Crystal record: Cu2GeAs2 (I-42d)

Cu2GeAs2 was built from Cu2SiP2 (I-42d; itself a constructed crystal) by replacing Si by Ge, then replacing P by As.

Structure relaxed by r2SCAN in the program VASP. Relaxed separately: PBEsol (VASP) and the machine-learned potential PET-OMat-S.

Computing times, on virtual CPUs of a shared Intel Xeon server
Method | k-points | One run
r2SCAN (VASP) | 7×7×7 | not given
r2SCAN (GPAW) | 7×7×7 | 1.9 min on 8 CPUs
PBEsol (VASP) | 7×7×7 | not given
TASK (GPAW) | 7×7×7 | 3.8 min on 2 CPUs
HSE06 (VASP) | 6×6×6 | not given
PET-OMat-S | n/a | under 1 s on 1 CPU
One run is the wall time to compute the 10-atom cell from scratch, at fixed geometry with those k-points, plus any analysis of its bands, orbitals and charges, which differs between methods. HSE06 (VASP) takes its exact exchange from every second k-point along each axis.

A machine-learned potential finds that this structure, once disturbed, distorts and gains at least 51 meV per atom.

The crystal is tetragonal, I-42d (No. 122), with a = 6.700 Å, c = 8.284 Å. Its sites are Ge 4a (0, 0, 0); As 8d (1/4, 0.287, 0.375); Cu 8d (0.430, 1/4, 0.125). Cu has 3 As at 2.39 to 2.41 Å; Ge has 4 As at 2.43 Å.

Method | Formation energy (eV/atom) | Volume per atom (Å³)
r2SCAN | 0.091 | 18.59
PBEsol | 0.145 | 18.31
PET-OMat-S | 0.140 | 19.18

It has no band gap in r2SCAN.

At 0 K, PET-OMat-S finds it unstable, with imaginary vibration at the zone centre (down to 88i cm⁻¹). In r2SCAN it is unstable against its elements.